Relaxed structures from a DFT study of SiH2Br adsorbed on Si/Ti-terminated C54-TiSi2(131) (axes a < b < c)

They can include metastable forms and reference structures, such as a clean host or a free molecule. Learned potentials proposed many of the starting structures, and made any amorphous part.

A slab (BrH2Si49Ti24), relaxed in rev-vdW-DF2 with the first 36 atoms held:
76
Lattice="11.2998 0 0 -0.3276 9.7828 0 0 0 25" pbc="T T F"
Ti 2.534 0.134 6.02
Si -0.004 1.211 6
Si 8.731 2.317 6.04
Ti 6.192 3.394 6.02
Si 3.653 4.472 6
Si 1.088 5.578 6.04
Ti 9.849 6.655 6.02
Si 7.311 7.733 6
Si 4.746 8.839 6.04
Si 6.667 0.95 6.575
Si 4.103 2.057 6.615
Ti 1.564 3.134 6.596
Si 10.325 4.211 6.575
Si 7.76 5.317 6.615
Ti 5.221 6.395 6.596
Si 2.682 7.472 6.575
Si 0.117 8.578 6.615
Ti 8.879 9.656 6.596
Si 4.083 0.167 8.302
Si 1.518 1.274 8.342
Ti 10.279 2.351 8.322
Si 7.74 3.428 8.302
Si 5.175 4.535 8.342
Ti 2.636 5.612 8.322
Si 0.098 6.689 8.302
Si 8.832 7.796 8.342
Ti 6.294 8.873 8.322
Si 8.189 1.013 8.918
Ti 5.651 2.09 8.898
Si 3.112 3.168 8.878
Si 0.547 4.274 8.918
Ti 9.308 5.351 8.898
Si 6.769 6.428 8.878
Si 4.204 7.535 8.918
Ti 1.666 8.612 8.898
Si 10.427 9.69 8.878
Ti 3.038 1.328 10.629
Si 0.514 2.389 10.624
Si 4.169 5.651 10.616
Si 7.841 8.903 10.645
Si 5.616 0.237 10.66
Si 9.257 3.509 10.679
Ti 6.703 4.581 10.676
Si 1.607 6.782 10.693
Ti 10.369 7.85 10.681
Ti 9.74 1.04 11.215
Si 7.219 2.135 11.197
Ti 2.086 4.304 11.194
Si 10.885 5.401 11.185
Ti 5.751 7.538 11.215
Si 3.226 8.674 11.202
Si 0.96 0.003 11.302
Si 4.6 3.266 11.252
Si 8.277 6.506 11.27
Si 4.614 1.292 12.743
Si 1.982 2.47 12.945
Ti 10.784 3.533 12.898
Si 8.32 4.514 12.917
Ti 3.151 6.782 12.887
Si 0.698 7.823 12.931
Ti 7.083 0.285 12.952
Si 5.615 5.697 12.979
Si 9.32 8.998 12.99
Ti 9.862 6.514 13.445
Si 7.338 7.516 13.419
Si -0.024 1.046 13.508
Si 8.761 2.09 13.53
Ti 6.184 3.207 13.489
Si 3.59 4.293 13.495
Si 1.103 5.364 13.525
Si 4.72 8.639 13.456
Ti 2.587 0.029 13.576
Si 6.152 1.083 15.195
H 5.906 2.66 15.345
Br 3.707 0.663 15.896
H 6.665 0.893 16.595

A slab (BrH2Si49Ti24), relaxed in rev-vdW-DF2 with the first 36 atoms held:
76
Lattice="11.2998 0 0 -0.3276 9.7828 0 0 0 25" pbc="T T F"
Ti 2.534 0.134 6.02
Si -0.004 1.211 6
Si 8.731 2.317 6.04
Ti 6.192 3.394 6.02
Si 3.653 4.472 6
Si 1.088 5.578 6.04
Ti 9.849 6.655 6.02
Si 7.311 7.733 6
Si 4.746 8.839 6.04
Si 6.667 0.95 6.575
Si 4.103 2.057 6.615
Ti 1.564 3.134 6.596
Si 10.325 4.211 6.575
Si 7.76 5.317 6.615
Ti 5.221 6.395 6.596
Si 2.682 7.472 6.575
Si 0.117 8.578 6.615
Ti 8.879 9.656 6.596
Si 4.083 0.167 8.302
Si 1.518 1.274 8.342
Ti 10.279 2.351 8.322
Si 7.74 3.428 8.302
Si 5.175 4.535 8.342
Ti 2.636 5.612 8.322
Si 0.098 6.689 8.302
Si 8.832 7.796 8.342
Ti 6.294 8.873 8.322
Si 8.189 1.013 8.918
Ti 5.651 2.09 8.898
Si 3.112 3.168 8.878
Si 0.547 4.274 8.918
Ti 9.308 5.351 8.898
Si 6.769 6.428 8.878
Si 4.204 7.535 8.918
Ti 1.666 8.612 8.898
Si 10.427 9.69 8.878
Si 5.641 0.203 10.598
Si 0.491 2.394 10.607
Si 4.163 5.654 10.623
Si 7.843 8.892 10.61
Ti 3.036 1.328 10.673
Si 9.237 3.531 10.695
Ti 6.7 4.588 10.67
Si 1.603 6.793 10.711
Ti 10.361 7.854 10.69
Ti 9.716 1.043 11.223
Si 7.22 2.147 11.188
Ti 2.081 4.3 11.226
Si 10.876 5.411 11.181
Ti 5.75 7.544 11.222
Si 3.241 8.676 11.208
Si 0.941 0.013 11.299
Si 4.609 3.258 11.279
Si 8.269 6.508 11.28
Si 4.755 1.194 12.7
Ti 7.156 0.241 12.855
Ti 10.757 3.553 12.891
Si 8.288 4.526 12.942
Ti 3.153 6.821 12.911
Si 1.859 2.457 12.953
Si 5.665 5.712 13.006
Si 0.706 7.861 12.963
Si 9.313 8.98 12.979
Si 3.619 4.382 13.416
Ti 2.639 0.106 13.539
Si 8.705 2.11 13.521
Si 1.059 5.412 13.504
Ti 9.861 6.518 13.459
Si 7.286 7.555 13.497
Si 11.187 1.079 13.552
Ti 6.112 3.17 13.559
Si 4.804 8.613 13.57
Si 3.762 2.283 14.714
H 3.474 0.721 15.162
H 5.322 2.382 15.191
Br 2.873 3.07 16.683

A slab (BrH2Si49Ti24), relaxed in rev-vdW-DF2 with the first 36 atoms held:
76
Lattice="11.2998 0 0 -0.3276 9.7828 0 0 0 25" pbc="T T F"
Ti 2.534 0.134 6.02
Si -0.004 1.211 6
Si 8.731 2.317 6.04
Ti 6.192 3.394 6.02
Si 3.653 4.472 6
Si 1.088 5.578 6.04
Ti 9.849 6.655 6.02
Si 7.311 7.733 6
Si 4.746 8.839 6.04
Si 6.667 0.95 6.575
Si 4.103 2.057 6.615
Ti 1.564 3.134 6.596
Si 10.325 4.211 6.575
Si 7.76 5.317 6.615
Ti 5.221 6.395 6.596
Si 2.682 7.472 6.575
Si 0.117 8.578 6.615
Ti 8.879 9.656 6.596
Si 4.083 0.167 8.302
Si 1.518 1.274 8.342
Ti 10.279 2.351 8.322
Si 7.74 3.428 8.302
Si 5.175 4.535 8.342
Ti 2.636 5.612 8.322
Si 0.098 6.689 8.302
Si 8.832 7.796 8.342
Ti 6.294 8.873 8.322
Si 8.189 1.013 8.918
Ti 5.651 2.09 8.898
Si 3.112 3.168 8.878
Si 0.547 4.274 8.918
Ti 9.308 5.351 8.898
Si 6.769 6.428 8.878
Si 4.204 7.535 8.918
Ti 1.666 8.612 8.898
Si 10.427 9.69 8.878
Si 0.516 2.381 10.636
Si 4.176 5.658 10.621
Si 7.835 8.918 10.632
Si 5.601 0.26 10.684
Ti 3.048 1.33 10.674
Si 9.262 3.518 10.688
Ti 6.694 4.598 10.66
Si 1.619 6.77 10.677
Ti 10.366 7.839 10.679
Si 7.217 2.155 11.182
Ti 2.112 4.294 11.161
Si 10.889 5.392 11.199
Ti 5.746 7.565 11.184
Si 3.245 8.668 11.175
Ti 9.72 1.038 11.272
Si 4.608 3.264 11.271
Si 8.271 6.526 11.267
Si 0.628 9.768 11.276
Si 8.254 4.59 12.84
Ti 7.137 0.291 12.899
Si 4.671 1.287 12.9
Ti 10.755 3.554 12.947
Ti 3.148 6.801 12.88
Si 0.698 7.763 12.891
Si 1.982 2.502 12.972
Si 5.641 5.746 12.977
Si 9.277 8.926 12.982
Si 0.047 0.982 13.43
Ti 6.185 3.276 13.449
Ti 2.218 9.776 13.437
Si 8.674 2.191 13.523
Si 3.631 4.311 13.48
Si 1.202 5.283 13.486
Si 7.19 7.6 13.495
Si 4.756 8.632 13.511
Ti 9.895 6.45 13.572
Si 9.806 4.032 15.287
H 8.389 3.955 15.8
Br 9.916 6.58 16.059
H 10.679 3.67 16.459

A slab (BrH2Si49Ti24), relaxed in rev-vdW-DF2 with the first 36 atoms held:
76
Lattice="11.2998 0 0 -0.3276 9.7828 0 0 0 25" pbc="T T F"
Ti 2.534 0.134 6.02
Si -0.004 1.211 6
Si 8.731 2.317 6.04
Ti 6.192 3.394 6.02
Si 3.653 4.472 6
Si 1.088 5.578 6.04
Ti 9.849 6.655 6.02
Si 7.311 7.733 6
Si 4.746 8.839 6.04
Si 6.667 0.95 6.575
Si 4.103 2.057 6.615
Ti 1.564 3.134 6.596
Si 10.325 4.211 6.575
Si 7.76 5.317 6.615
Ti 5.221 6.395 6.596
Si 2.682 7.472 6.575
Si 0.117 8.578 6.615
Ti 8.879 9.656 6.596
Si 4.083 0.167 8.302
Si 1.518 1.274 8.342
Ti 10.279 2.351 8.322
Si 7.74 3.428 8.302
Si 5.175 4.535 8.342
Ti 2.636 5.612 8.322
Si 0.098 6.689 8.302
Si 8.832 7.796 8.342
Ti 6.294 8.873 8.322
Si 8.189 1.013 8.918
Ti 5.651 2.09 8.898
Si 3.112 3.168 8.878
Si 0.547 4.274 8.918
Ti 9.308 5.351 8.898
Si 6.769 6.428 8.878
Si 4.204 7.535 8.918
Ti 1.666 8.612 8.898
Si 10.427 9.69 8.878
Si 0.522 2.389 10.635
Si 4.172 5.647 10.614
Si 7.833 8.917 10.624
Si 5.604 0.254 10.675
Ti 3.058 1.324 10.666
Si 9.249 3.514 10.677
Ti 6.702 4.592 10.664
Si 1.616 6.779 10.683
Ti 10.361 7.847 10.687
Ti 9.732 1.046 11.239
Si 7.221 2.151 11.176
Ti 2.084 4.298 11.234
Si 10.836 5.398 11.181
Ti 5.738 7.566 11.199
Si 3.24 8.669 11.175
Si 0.961 0 11.269
Si 4.607 3.266 11.275
Si 8.258 6.528 11.264
Ti 7.135 0.283 12.887
Si 4.685 1.281 12.888
Ti 10.788 3.52 12.928
Si 8.296 4.589 12.889
Ti 3.182 6.818 12.874
Si 0.671 7.837 12.947
Si 1.994 2.458 12.995
Si 5.657 5.741 12.965
Si 9.275 8.984 12.964
Ti 6.2 3.273 13.441
Si 3.685 4.295 13.447
Si 1.152 5.445 13.38
Ti 2.239 9.775 13.444
Si 0.049 0.976 13.46
Si 8.658 2.172 13.468
Ti 9.833 6.545 13.527
Si 7.249 7.586 13.466
Si 4.775 8.64 13.532
H 10.413 3.417 14.835
Si 0.279 4.406 15.229
Br 10.223 6.211 16.114
H 0.811 3.878 16.521
